Relaxed structures from a DFT study of interstitial H near the interface of amorphous Al2O3 on amorphous SiO2

They can include metastable forms and reference structures, such as a clean host or a free molecule. Learned potentials proposed many of the starting structures, and made any amorphous part.

A periodic cell (Al52HO148Si35, charge -1), relaxed in r2SCAN:
236
Lattice="11 0 0 0 11 0 0 0 24.3453" pbc="T T T"
Al 5.617 1.167 0.096
Al 2.372 2.779 0.123
Al 2.194 8.83 0.089
O 0.815 2.017 0.194
O 2.914 6.159 0.296
Si 6.933 7.395 0.312
O 3.935 9.226 0.302
Si 8.733 5.205 0.427
Al 5.844 4.562 0.547
O 1.882 10.506 0.638
O 3.623 1.617 0.723
Al 0.263 0.368 0.797
Al 10.408 2.904 0.791
O 7.544 4.335 1.167
O 5.958 6.449 1.238
Al 9.746 7.78 1.183
O 9.654 1.401 1.274
O 7.984 8.294 1.254
Al 3.538 10.789 1.375
O 9.435 6.066 1.641
O 5.284 0.326 1.702
O 2.569 3.588 1.73
O 1.845 8.084 1.651
Al 2.352 6.42 1.913
O 5.299 4 2.129
Al 4.059 2.783 2.186
O 10.832 3.589 2.363
O 10.483 8.53 2.526
Al 8.535 1.23 2.594
O 0.372 10.917 2.584
Al 7.387 9.074 2.842
Al 1.222 9.33 2.771
O 7.544 10.814 2.846
O 1.142 5.561 2.866
Al 5.376 6.754 2.932
Al 7.057 4.112 3.011
Al 10.268 5.201 2.959
O 2.995 10.206 3.016
O 7.117 2.27 3.074
Al 1.472 3.721 3.132
O 5.833 8.396 3.084
O 3.62 6.491 3.215
Al 5.973 0.861 3.253
O 4.365 1.943 3.694
O 8.703 4.443 3.695
O 1.6 2.039 3.885
Al 0.256 0.936 3.991
O 9.537 1.409 4.04
O 6.284 5.563 3.96
O 8.413 8.409 4.091
O 10.169 6.297 4.324
Al 10.204 8.034 4.275
O 2.687 4.106 4.426
O 0.967 8.645 4.43
Al 3.818 10.413 4.554
O 5.543 10.849 4.671
Al 3.004 5.781 4.765
Al 3.091 2.382 4.996
Al 9.095 5.229 5.33
Al 9.357 2.378 5.494
O 10.856 3.259 5.488
O 3.534 8.909 5.508
O 0.21 10.94 5.512
O 2.955 0.584 5.607
O 4.356 5.732 5.844
Al 6.176 5.966 5.764
Al 7.863 8.236 5.774
Al 1.861 8.405 5.883
O 7.967 6.419 6.007
O 8.356 3.694 6.098
O 1.967 6.664 6.086
O 7.957 10.048 6.123
Al 6.492 0.063 6.202
O 6.07 7.761 6.155
O 9.848 8.365 6.191
Al 9.678 10.42 6.473
Al 1.581 0.182 6.606
O 6.55 1.707 6.585
O 3.481 3.007 6.699
O 10.276 5.506 6.717
O 9.428 1.229 6.816
Al 4.693 8.619 6.801
O 6.067 4.633 7.05
Al 10.942 3.953 7.056
Al 7.078 3.205 7.17
Al 4.304 4.581 7.283
O 1.681 9.525 7.326
O 5.586 10.048 7.255
Al 9.81 6.954 7.593
O 1.247 1.473 7.739
O 1.51 4.282 7.705
Al 1.817 6.001 7.777
O 10.13 10.469 8.217
Al 2.476 2.844 8.256
Al 10.483 1.318 8.358
O 10.112 3.123 8.411
O 3.492 5.894 8.354
O 0.449 6.979 8.465
O 8.752 8.123 8.539
O 3.98 8.755 8.467
O 8.694 5.698 8.764
O 7.331 3.304 8.977
O 4.225 3.641 8.996
Al 2.413 9.376 8.987
Al 5.697 9.598 8.977
Al 8.928 9.712 9.248
O 7.312 10.387 9.324
Al 8.955 4.057 9.365
Al 7.728 7.002 9.422
O 5.042 0.103 9.714
O 6.203 7.925 9.651
Al 5.802 3.652 9.857
O 1.902 2.745 9.951
O 2.408 10.847 9.958
Al 3.683 5.343 10.139
O 10.813 1.034 10.202
O 1.732 5.46 10.245
Al 0.665 6.88 10.241
O 1.886 8.213 10.304
O 5.6 5.292 10.425
Al 6.654 0.631 10.515
Al 1.57 1.241 10.803
O 8.273 1.226 10.939
O 9.761 4.159 10.916
O 9.496 9.869 10.869
O 5.897 2.394 11.12
O 3.992 6.878 11.131
Al 4.006 10.813 11.094
Si 9.632 0.418 11.232
O 7.773 6.753 11.161
O 10.318 7.254 11.214
Al 1.502 3.959 11.309
Al 5.847 6.966 11.25
Si 2.911 7.982 11.626
O 3.317 4.141 11.701
O 3.658 9.328 11.9
O 5.807 10.884 11.942
O 3.099 1.008 12.024
O 0.932 2.354 12.203
Si 9.046 7.074 12.173
O 7.577 3.967 12.264
Si 9.157 4.285 12.413
Si 6.426 2.934 12.616
O 10.16 0.627 12.748
O 0.906 4.918 12.68
O 1.987 7.361 12.778
O 6.005 7.716 12.847
O 9.248 5.747 13.073
O 8.567 8.233 13.194
Si 10.782 2.013 13.333
Si 3.703 4.01 13.292
O 9.719 3.193 13.432
O 5.305 3.832 13.361
Si 6.072 0.212 13.505
O 6.845 1.655 13.52
Si 1.664 5.974 13.598
Si 3.22 1.095 13.661
Si 7.07 8.377 13.858
O 3.091 2.672 14.005
O 3.105 5.308 14.059
O 4.621 0.479 14.171
O 6.854 9.984 14.158
O 2.074 0.169 14.317
O 0.758 6.422 14.835
O 0.189 1.774 14.872
O 7.04 7.708 15.336
Si 1.093 0.614 15.533
O 0.211 10.413 16.11
Si 0.106 6.499 16.291
O 9.905 5.435 16.511
O 10.504 7.979 16.55
O 2.029 1.224 16.68
Si 6.925 7.793 16.947
Si 10.768 9.389 17.285
O 1.25 6.164 17.366
O 5.502 7.16 17.396
O 7.127 9.375 17.398
O 8.22 1.147 17.578
O 7.936 6.727 17.629
O 1.759 3.596 17.678
Si 8.958 5.499 17.833
O 3.187 8.039 17.879
Si 1.996 2.054 18.049
O 8.327 3.983 17.97
O 9.496 9.943 18.088
Si 8.018 10.57 18.122
Si 1.947 5.072 18.312
O 3.522 5.481 18.362
Si 4.266 6.938 18.386
O 0.881 9.21 18.419
Si 8.126 2.482 18.573
O 3.407 1.905 18.83
Si 2.362 8.938 18.926
O 0.877 1.363 19.024
O 3.151 10.327 19.024
O 9.842 5.975 19.115
O 6.629 2.325 19.199
O 7.37 10.822 19.595
O 1.183 5.033 19.744
O 9.178 2.296 19.819
Si 3.52 0.645 19.851
O 4.675 7.214 19.94
Si 6.479 1.053 20.211
O 2.326 8.163 20.347
O 4.994 0.511 20.381
Si 10.766 5.53 20.381
Si 0.908 1.154 20.654
O 2.449 0.842 21.062
O 9.786 4.48 21.137
Si 3.619 7.563 21.148
O 10.92 0.027 21.206
Si 9.83 2.89 21.199
O 0.411 2.543 21.287
O 0.18 6.527 21.551
O 6.85 1.605 21.666
O 10.073 8.74 21.895
O 3.256 6.249 21.992
O 4.268 8.747 22.041
O 8.494 10.745 22.304
Si 10.035 10.273 22.354
O 9.156 2.264 22.526
Si 0.099 7.721 22.617
Si 7.951 1.19 22.769
O 1.549 8.348 22.94
O 2.707 3.92 23.249
Si 3.464 5.349 23.336
O 5.205 10.931 23.271
Si 4.951 9.37 23.354
O 5.054 5.115 23.488
O 6.236 8.419 23.67
O 7.888 6.296 23.893
O 10.53 10.433 23.871
O 10.474 7.356 24.054
O 7.357 1.239 24.243
O 9.801 4.214 24.178
H 5.573 2.855 24.287

A periodic cell (Al52HO148Si35, charge +1), relaxed in HSE06:
236
Lattice="11 0 0 0 11 0 0 0 24.3453" pbc="T T T"
Al 2.474 2.81 0.05
Al 2.138 8.922 0.014
O 0.928 2.004 0.262
Si 7.067 7.382 0.279
O 3.97 9.05 0.284
Si 8.885 5.211 0.424
O 3.128 6.176 0.401
Al 6.004 4.768 0.611
O 2.124 10.601 0.686
Al 10.499 2.885 0.81
Al 0.451 0.395 0.929
O 7.675 4.374 1.183
O 6.053 6.492 1.23
Al 9.843 7.83 1.169
O 8.057 8.323 1.206
O 9.671 1.421 1.276
O 4.963 0.567 1.646
O 9.577 6.092 1.632
O 1.809 8.142 1.596
Al 3.662 10.358 1.556
O 2.795 3.244 1.743
Al 2.422 6.518 1.921
O 5.473 4.056 2.109
O 10.938 3.56 2.375
Al 8.545 1.247 2.597
O 10.502 8.574 2.569
O 7.438 10.872 2.663
O 0.541 10.952 2.671
O 1.297 5.493 2.834
Al 7.418 9.122 2.803
Al 4.117 3.406 2.873
Al 5.452 6.817 2.938
O 5.831 8.484 2.942
Al 1.222 9.285 2.875
Al 7.197 4.137 3.007
Al 10.371 5.191 2.959
O 7.157 2.299 3.088
Al 1.569 3.642 3.055
Al 5.911 0.958 3.224
O 3.689 6.566 3.22
O 3.059 9.98 3.151
O 8.815 4.444 3.668
O 4.521 2.046 3.868
O 6.347 5.598 3.932
O 9.56 1.361 4.038
O 1.666 2.089 4.028
Al 0.303 0.968 4.081
O 8.399 8.414 4.058
O 3.031 4.105 4.156
O 10.263 6.283 4.311
Al 10.201 8.018 4.311
O 0.992 8.573 4.489
O 5.567 10.829 4.613
Al 3.89 10.257 4.672
Al 3.067 5.815 4.762
Al 3.174 2.232 5.096
Al 9.168 5.203 5.324
Al 9.348 2.356 5.491
O 10.84 3.252 5.468
O 0.244 10.913 5.533
O 2.999 0.474 5.642
O 3.57 8.772 5.588
O 4.41 5.706 5.819
Al 6.238 5.938 5.766
Al 7.899 8.223 5.776
O 8.342 3.679 6.038
O 8.021 6.398 5.958
Al 1.874 8.318 5.955
O 1.992 6.565 6.089
O 7.973 10.041 6.085
Al 6.505 0.038 6.186
O 6.117 7.725 6.154
O 9.84 8.356 6.159
O 6.567 1.684 6.545
Al 9.684 10.414 6.474
Al 1.597 0.115 6.655
O 3.466 3.017 6.663
O 10.305 5.474 6.714
O 9.446 1.214 6.801
Al 4.739 8.524 6.881
O 6.091 4.605 7.023
Al 10.956 3.912 7.056
Al 7.096 3.176 7.152
O 5.591 10.012 7.224
Al 4.334 4.567 7.282
O 1.706 9.47 7.357
Al 9.813 6.897 7.621
O 1.274 1.454 7.723
O 1.525 4.232 7.694
Al 1.827 5.938 7.851
O 10.141 10.458 8.201
Al 2.502 2.823 8.277
O 3.532 5.872 8.328
Al 10.503 1.3 8.363
O 10.106 3.098 8.391
O 0.458 6.959 8.452
O 8.763 8.115 8.502
O 4.013 8.749 8.506
O 8.71 5.692 8.736
O 7.343 3.299 8.947
O 4.245 3.593 8.943
Al 2.451 9.373 9.027
Al 5.716 9.614 8.98
Al 8.935 9.701 9.236
O 7.324 10.39 9.3
Al 8.962 4.045 9.356
Al 7.747 6.999 9.404
O 6.227 7.919 9.602
O 5.06 0.115 9.702
Al 5.813 3.645 9.831
O 1.92 2.724 9.954
O 2.433 10.862 9.953
Al 3.703 5.347 10.138
O 10.835 1.018 10.186
O 1.754 5.452 10.157
Al 0.677 6.877 10.242
O 1.899 8.203 10.294
O 5.598 5.289 10.368
Al 6.669 0.642 10.505
Al 1.58 1.23 10.829
O 9.505 9.865 10.845
O 8.294 1.224 10.896
O 9.781 4.16 10.887
O 5.912 2.405 11.097
O 7.773 6.735 11.13
O 4.005 6.874 11.108
Al 4.033 10.836 11.103
Si 9.642 0.411 11.208
Al 5.858 6.972 11.206
O 10.305 7.251 11.164
Al 1.515 3.953 11.281
Si 2.936 7.985 11.611
O 3.325 4.157 11.668
O 3.692 9.324 11.849
O 5.805 10.926 11.93
O 3.072 0.966 12.068
Si 9.048 7.069 12.141
O 0.936 2.36 12.199
O 7.597 3.973 12.212
Si 9.175 4.287 12.384
Si 6.44 2.961 12.589
O 0.913 4.962 12.594
O 10.169 0.623 12.716
O 2 7.379 12.751
O 6.01 7.772 12.763
O 9.259 5.748 13.038
O 8.571 8.237 13.142
Si 10.777 2.003 13.318
O 5.319 3.875 13.312
Si 3.717 4.033 13.265
O 9.731 3.197 13.405
Si 6.095 0.248 13.491
O 6.859 1.691 13.498
Si 1.659 5.989 13.553
Si 3.243 1.111 13.702
Si 7.071 8.411 13.783
O 3.125 2.698 13.985
O 3.09 5.319 14.022
O 6.897 10.017 14.099
O 4.658 0.505 14.176
O 2.144 0.226 14.466
O 0.714 6.431 14.755
O 0.148 1.732 14.855
O 6.989 7.729 15.243
Si 1.057 0.631 15.596
O 0.26 10.356 16.13
Si 0.035 6.51 16.194
O 9.855 5.418 16.399
O 10.396 7.974 16.456
O 1.795 1.307 16.838
Si 6.884 7.836 16.842
O 1.203 6.244 17.264
O 5.443 7.287 17.318
Si 10.731 9.329 17.256
O 7.138 9.409 17.288
O 7.839 6.711 17.497
O 8.21 1.172 17.574
Si 8.879 5.508 17.694
O 1.735 3.716 17.767
O 8.236 4.004 17.895
O 3.264 8.326 17.988
O 9.49 9.964 18.051
Si 8.012 10.576 18.051
Si 1.892 2.179 18.163
Si 1.907 5.234 18.28
O 3.463 5.679 18.315
Si 4.262 7.1 18.363
O 0.769 9.001 18.436
Si 8.064 2.517 18.536
O 3.346 1.933 18.833
O 9.783 6.059 18.929
Si 2.233 8.955 19.047
O 6.579 2.285 19.181
O 0.829 1.62 19.284
O 2.651 10.451 19.417
O 7.334 10.769 19.526
O 1.149 5.284 19.72
O 9.118 2.45 19.797
Si 3.388 0.76 19.938
O 4.741 7.236 19.925
Si 6.395 0.959 20.108
O 4.896 0.412 20.242
Si 10.688 5.777 20.232
O 2.33 8.019 20.367
Si 0.889 1.408 20.902
O 9.762 4.74 21.038
Si 3.676 7.518 21.122
O 2.505 1.279 21.247
Si 9.641 3.17 21.161
O 10.946 6.914 21.316
O 0.137 2.67 21.55
O 0.13 0.155 21.567
O 6.697 1.378 21.613
O 4.225 8.758 22.019
O 3.461 6.252 22.084
O 9.858 9.031 22.112
O 8.626 2.89 22.381
Si 10.945 7.904 22.563
Si 10.102 10.515 22.658
O 8.732 0.334 22.829
Si 7.752 1.605 22.782
H 3.624 1.579 22.862
O 1.439 8.444 22.9
O 2.439 4.12 23.316
Si 5.01 9.178 23.332
Si 3.493 5.325 23.409
O 5.506 10.663 23.352
O 6.259 8.182 23.541
O 4.998 4.715 23.608
O 3.827 1.773 23.799
O 7.953 6.227 23.89
O 10.426 7.345 23.988
O 6.898 1.901 24.133
O 9.952 4.207 24.209
O 10.704 10.322 24.151
Al 5.411 1.058 24.312

A periodic cell (Al52HO148Si35, net moment 1 μB), relaxed in HSE06:
236
Lattice="11 0 0 0 11 0 0 0 24.3453" pbc="T T T"
Al 2.17 8.857 0.027
Al 5.448 1.047 0.124
Al 2.532 2.817 0.066
O 0.96 2.022 0.284
O 3.025 6.164 0.34
Si 7.064 7.482 0.294
O 3.992 8.931 0.279
Si 8.817 5.223 0.44
O 4.196 2.222 0.491
Al 5.921 4.883 0.629
O 2.196 10.562 0.661
Al 10.513 2.9 0.834
Al 0.515 0.382 0.861
O 7.579 4.412 1.159
O 6.01 6.604 1.215
Al 9.83 7.788 1.227
O 9.676 1.422 1.251
O 8.075 8.357 1.262
O 1.831 8.124 1.614
Al 3.711 10.22 1.581
O 5.143 0.232 1.723
O 2.589 3.53 1.744
O 9.491 6.083 1.667
Al 2.382 6.452 1.916
O 5.384 4.171 2.127
Al 4.166 2.956 2.174
O 10.876 3.58 2.413
Al 8.546 1.276 2.573
O 10.509 8.531 2.604
O 0.52 10.898 2.601
O 1.185 5.569 2.849
O 7.509 10.867 2.774
Al 7.418 9.122 2.858
Al 1.221 9.251 2.883
O 7.105 2.301 3.029
Al 7.103 4.159 3.012
Al 10.311 5.192 2.984
Al 5.402 6.827 2.961
O 5.826 8.49 3.01
Al 1.519 3.716 3.145
O 3.644 6.55 3.228
O 3.035 9.956 3.171
Al 5.938 0.895 3.25
O 4.418 2.008 3.636
O 8.733 4.441 3.692
O 1.626 2.047 3.933
Al 0.292 0.935 4.002
O 9.563 1.393 4.018
O 6.339 5.648 3.95
O 8.405 8.418 4.105
O 10.198 6.279 4.344
Al 10.199 8.01 4.346
O 2.759 4.119 4.394
O 0.975 8.583 4.515
Al 3.861 10.337 4.675
O 5.555 10.869 4.675
Al 3.036 5.793 4.786
Al 3.136 2.384 4.983
Al 9.13 5.208 5.351
Al 9.376 2.384 5.471
O 10.844 3.309 5.457
O 0.236 10.925 5.504
O 2.986 0.571 5.606
O 3.564 8.85 5.606
O 4.4 5.739 5.839
Al 6.217 5.968 5.776
Al 7.893 8.234 5.811
O 8.002 6.411 6.011
Al 1.882 8.365 5.966
O 8.355 3.679 6.075
O 1.996 6.625 6.128
O 7.974 10.056 6.12
Al 6.508 0.057 6.225
O 6.109 7.755 6.179
O 9.839 8.36 6.2
Al 9.691 10.437 6.473
Al 1.602 0.177 6.61
O 6.569 1.698 6.59
O 3.506 3.006 6.68
O 10.291 5.495 6.74
O 9.469 1.24 6.787
Al 4.731 8.564 6.883
O 6.089 4.623 7.033
Al 10.965 3.942 7.053
Al 7.094 3.196 7.169
Al 4.33 4.576 7.278
O 5.6 10.03 7.266
O 1.701 9.533 7.357
Al 9.812 6.925 7.629
O 1.267 1.478 7.723
O 1.534 4.259 7.698
Al 1.833 5.97 7.838
O 10.128 10.486 8.208
Al 2.51 2.838 8.255
O 3.529 5.886 8.347
Al 10.506 1.324 8.354
O 10.118 3.122 8.399
O 0.46 6.975 8.474
O 8.761 8.13 8.533
O 4.004 8.761 8.518
O 8.709 5.71 8.765
O 7.346 3.316 8.967
O 4.251 3.627 8.977
Al 2.437 9.391 9.02
Al 5.715 9.614 9.004
Al 8.937 9.72 9.244
O 7.324 10.394 9.334
Al 8.967 4.062 9.358
Al 7.745 7.013 9.429
O 6.222 7.928 9.642
O 5.061 0.119 9.725
O 1.93 2.741 9.946
Al 5.82 3.656 9.852
O 2.43 10.865 9.969
Al 3.71 5.348 10.137
O 10.836 1.039 10.188
O 1.756 5.463 10.196
Al 0.68 6.886 10.254
O 1.899 8.217 10.311
O 5.61 5.297 10.408
Al 6.67 0.643 10.528
Al 1.586 1.248 10.812
O 8.294 1.228 10.923
O 9.756 4.165 10.906
O 9.522 9.877 10.852
O 5.922 2.409 11.12
O 4.006 6.879 11.126
Al 4.025 10.829 11.108
Si 9.652 0.424 11.213
O 7.781 6.752 11.158
Al 5.859 6.972 11.238
O 10.32 7.259 11.201
Al 1.529 3.963 11.288
Si 2.932 7.987 11.625
O 3.332 4.154 11.692
O 3.683 9.33 11.882
O 5.811 10.911 11.95
O 3.099 0.998 12.049
O 0.946 2.366 12.195
Si 9.056 7.077 12.166
O 7.589 3.977 12.277
Si 9.169 4.292 12.407
Si 6.437 2.95 12.62
O 0.919 4.948 12.624
O 10.181 0.633 12.723
O 2.005 7.372 12.774
O 6.012 7.745 12.814
O 9.263 5.753 13.062
O 8.574 8.24 13.175
Si 10.792 2.014 13.318
Si 3.709 4.018 13.287
O 9.743 3.204 13.42
O 5.309 3.847 13.352
Si 6.084 0.231 13.512
O 6.852 1.673 13.525
Si 1.665 5.98 13.575
Si 3.236 1.101 13.683
Si 7.075 8.395 13.825
O 3.107 2.681 14.002
O 3.093 5.307 14.05
O 6.873 9.998 14.141
O 4.641 0.493 14.186
O 2.108 0.181 14.37
O 0.729 6.411 14.794
O 0.173 1.744 14.855
O 7.026 7.712 15.292
Si 1.081 0.61 15.546
O 0.241 10.381 16.122
Si 0.048 6.493 16.232
O 9.847 5.427 16.45
O 10.441 7.971 16.487
O 1.942 1.263 16.723
Si 6.881 7.792 16.891
O 1.188 6.181 17.317
O 5.446 7.173 17.311
Si 10.734 9.352 17.259
O 7.091 9.367 17.359
O 8.175 1.142 17.576
O 7.863 6.708 17.581
O 1.644 3.628 17.731
Si 8.892 5.488 17.762
O 8.247 3.979 17.917
O 3.169 8.079 17.869
O 9.464 9.942 18.04
Si 1.892 2.09 18.084
Si 7.983 10.554 18.081
Si 1.884 5.121 18.289
O 3.463 5.503 18.299
Si 4.234 6.943 18.319
O 0.795 9.09 18.433
Si 8.06 2.488 18.546
O 3.308 1.941 18.855
Si 2.297 8.915 18.922
O 9.785 5.98 19.029
O 2.966 10.363 19.032
O 0.782 1.401 19.078
O 6.574 2.29 19.19
O 7.33 10.778 19.562
O 1.153 5.166 19.741
Si 3.42 0.66 19.835
O 9.113 2.378 19.8
O 4.688 7.166 19.873
Si 6.409 0.988 20.154
O 4.91 0.465 20.303
Si 10.708 5.641 20.316
O 2.357 8.13 20.338
Si 0.806 1.209 20.701
O 2.366 0.889 21.075
O 9.764 4.596 21.11
Si 3.666 7.523 21.09
Si 9.727 3.013 21.171
O 10.845 0.093 21.331
O 0.283 2.584 21.339
O 0.038 6.721 21.438
O 6.759 1.446 21.635
O 3.366 6.258 22.021
O 4.329 8.701 21.982
O 9.921 8.864 22.09
O 8.916 2.531 22.475
Si 0.022 7.799 22.616
Si 10.044 10.387 22.561
Si 7.82 1.399 22.827
O 8.561 10.974 22.779
H 2.804 1.487 22.861
O 1.503 8.388 22.893
O 2.554 4.038 23.222
Si 4.979 9.249 23.323
O 5.133 10.819 23.32
Si 3.478 5.34 23.355
O 5.039 4.899 23.543
O 6.358 8.441 23.602
O 7.951 6.317 23.91
O 10.786 10.399 23.991
O 10.512 7.341 24.078
O 7.03 1.676 24.202
O 9.887 4.214 24.237

A periodic cell (Al52HO148Si35, charge -1), relaxed in HSE06:
236
Lattice="11 0 0 0 11 0 0 0 24.3453" pbc="T T T"
Al 2.489 2.703 -0.002
Al 2.161 8.809 0.049
Al 5.463 1.255 0.104
O 0.863 2.016 0.209
Si 6.987 7.419 0.288
O 3.956 9.061 0.285
O 2.992 6.164 0.356
Si 8.725 5.195 0.471
O 5.144 2.886 0.744
Al 5.782 4.619 0.674
O 2.001 10.501 0.675
Al 0.358 0.383 0.824
Al 10.446 2.883 0.797
O 7.513 4.391 1.239
O 5.989 6.529 1.198
Al 9.753 7.772 1.209
O 9.639 1.398 1.263
O 8.007 8.319 1.262
Al 3.584 10.396 1.505
O 1.817 8.107 1.639
O 4.969 0.451 1.692
O 2.7 3.287 1.703
O 9.481 6.05 1.661
Al 2.399 6.475 1.942
Al 4.323 3.135 2.317
O 10.9 3.544 2.366
O 5.308 4.576 2.459
Al 8.471 1.258 2.554
O 10.474 8.547 2.555
O 0.429 10.934 2.598
O 7.394 10.859 2.726
O 1.212 5.497 2.791
Al 7.334 9.082 2.844
Al 1.187 9.305 2.824
Al 5.428 6.63 2.943
O 7.071 2.341 3.047
Al 1.569 3.646 3.049
Al 10.357 5.175 2.958
Al 7.142 4.219 3.095
O 5.81 8.341 3.072
O 2.992 10.04 3.123
Al 5.878 0.94 3.226
O 3.625 6.562 3.268
O 4.467 2.093 3.728
O 8.813 4.398 3.714
O 1.626 2.03 3.929
Al 0.237 0.98 3.996
O 9.482 1.379 4.016
O 6.542 5.708 4.114
O 8.386 8.452 4.098
O 2.776 4.105 4.338
O 10.194 6.309 4.301
Al 10.179 8.05 4.296
O 0.956 8.621 4.468
Al 3.83 10.342 4.629
O 5.522 10.876 4.645
Al 3.056 5.774 4.776
Al 3.127 2.384 4.984
Al 9.126 5.248 5.325
Al 9.319 2.379 5.465
O 10.85 3.187 5.484
O 0.205 10.958 5.499
O 2.982 0.57 5.607
O 3.55 8.855 5.569
O 4.419 5.716 5.84
Al 7.893 8.282 5.806
Al 6.248 5.998 5.863
Al 1.863 8.368 5.908
O 8.341 3.717 6.081
O 1.991 6.625 6.083
O 7.94 10.086 6.121
Al 6.471 0.087 6.193
O 8.097 6.48 6.155
O 6.126 7.766 6.246
O 9.841 8.422 6.165
Al 9.672 10.439 6.452
Al 1.582 0.181 6.586
O 6.542 1.73 6.571
O 3.484 3.02 6.684
O 10.325 5.464 6.691
O 9.408 1.239 6.799
Al 4.713 8.596 6.848
Al 10.945 3.896 7.039
O 6.093 4.658 7.116
Al 7.087 3.212 7.177
O 5.564 10.068 7.247
Al 4.316 4.581 7.285
O 1.689 9.525 7.322
Al 9.726 6.882 7.552
O 1.25 1.465 7.726
O 1.502 4.248 7.696
Al 1.781 5.965 7.771
Al 2.482 2.835 8.247
O 10.115 10.479 8.195
Al 10.479 1.31 8.338
O 3.47 5.877 8.334
O 10.102 3.107 8.405
O 0.41 6.949 8.436
O 8.743 8.116 8.516
O 3.994 8.76 8.494
O 8.698 5.688 8.765
O 7.338 3.293 8.981
O 4.228 3.632 8.984
Al 2.417 9.38 8.983
Al 5.7 9.61 8.977
Al 8.923 9.705 9.221
O 7.309 10.385 9.319
Al 8.958 4.045 9.363
Al 7.732 7.002 9.417
O 6.21 7.925 9.64
O 5.045 0.109 9.713
Al 5.804 3.654 9.846
O 1.911 2.735 9.943
O 2.41 10.848 9.951
Al 3.673 5.336 10.118
O 10.813 1.024 10.182
O 1.719 5.453 10.223
Al 0.642 6.872 10.206
O 1.871 8.203 10.276
O 5.59 5.292 10.403
Al 6.652 0.628 10.514
Al 1.564 1.236 10.791
O 9.5 9.86 10.837
O 8.273 1.209 10.929
O 9.753 4.149 10.91
O 5.903 2.397 11.111
O 7.765 6.739 11.149
O 3.982 6.871 11.101
Al 4 10.81 11.085
Si 9.633 0.404 11.206
Al 5.836 6.965 11.223
O 10.307 7.242 11.198
Al 1.505 3.953 11.294
Si 2.899 7.971 11.594
O 3.315 4.143 11.684
O 3.65 9.314 11.862
O 5.793 10.89 11.936
O 3.087 0.988 12.027
O 0.927 2.345 12.187
Si 9.039 7.06 12.158
O 7.577 3.959 12.267
Si 9.156 4.274 12.406
Si 6.422 2.932 12.607
O 10.164 0.612 12.718
O 0.912 4.909 12.662
O 1.985 7.353 12.753
O 5.992 7.721 12.811
O 9.247 5.737 13.058
O 8.552 8.216 13.176
Si 10.776 1.994 13.311
O 5.3 3.832 13.343
Si 3.7 4.009 13.274
O 9.721 3.179 13.417
Si 6.065 0.212 13.496
O 6.835 1.654 13.512
Si 1.665 5.969 13.574
Si 3.221 1.092 13.66
Si 7.052 8.373 13.826
O 3.096 2.671 13.986
O 3.103 5.305 14.04
O 6.852 9.98 14.129
O 4.622 0.478 14.169
O 2.089 0.173 14.341
O 0.165 1.738 14.849
O 0.756 6.416 14.807
O 6.994 7.705 15.3
Si 1.089 0.615 15.537
O 0.251 10.393 16.127
Si 0.091 6.498 16.254
O 9.895 5.429 16.472
O 10.481 7.976 16.5
O 1.985 1.278 16.681
Si 6.897 7.791 16.907
O 1.235 6.185 17.332
Si 10.759 9.362 17.269
O 5.48 7.169 17.378
O 7.116 9.37 17.356
O 8.204 1.14 17.543
O 7.906 6.713 17.565
O 1.712 3.632 17.707
Si 8.928 5.491 17.777
O 8.287 3.98 17.907
O 3.192 8.074 17.889
O 9.482 9.939 18.045
Si 1.95 2.089 18.058
Si 8.006 10.562 18.078
Si 1.918 5.114 18.308
O 3.494 5.51 18.356
Si 4.256 6.955 18.381
O 0.831 9.119 18.43
Si 8.092 2.483 18.523
O 3.365 1.935 18.825
Si 2.329 8.935 18.931
O 0.838 1.394 19.034
O 3.023 10.37 19.007
O 6.594 2.301 19.137
O 9.8 5.983 19.058
O 7.355 10.808 19.551
O 1.152 5.121 19.737
Si 3.461 0.666 19.832
O 9.14 2.341 19.771
O 4.689 7.209 19.931
Si 6.436 1.025 20.141
O 4.952 0.471 20.296
Si 10.716 5.592 20.344
O 2.355 8.169 20.351
Si 0.866 1.198 20.664
O 2.413 0.892 21.057
O 9.75 4.535 21.095
Si 3.652 7.577 21.146
O 10.878 0.084 21.245
Si 9.771 2.948 21.152
O 0.346 2.587 21.275
O 0.08 6.617 21.502
O 6.784 1.559 21.598
O 3.312 6.298 22.041
O 4.301 8.777 22.017
O 10.004 8.817 21.957
Si 10.029 10.346 22.428
O 9.042 2.373 22.461
O 8.499 10.843 22.49
Si 0.045 7.771 22.612
Si 7.862 1.296 22.761
O 1.52 8.366 22.898
O 2.648 4.01 23.253
Si 4.989 9.336 23.35
Si 3.502 5.367 23.367
O 5.231 10.892 23.36
O 5.083 5.079 23.521
O 6.305 8.424 23.616
O 7.954 6.311 23.91
O 10.645 10.442 23.904
H 3.461 1.441 24.047
O 10.495 7.397 24.075
O 7.179 1.502 24.179
O 9.768 4.179 24.228
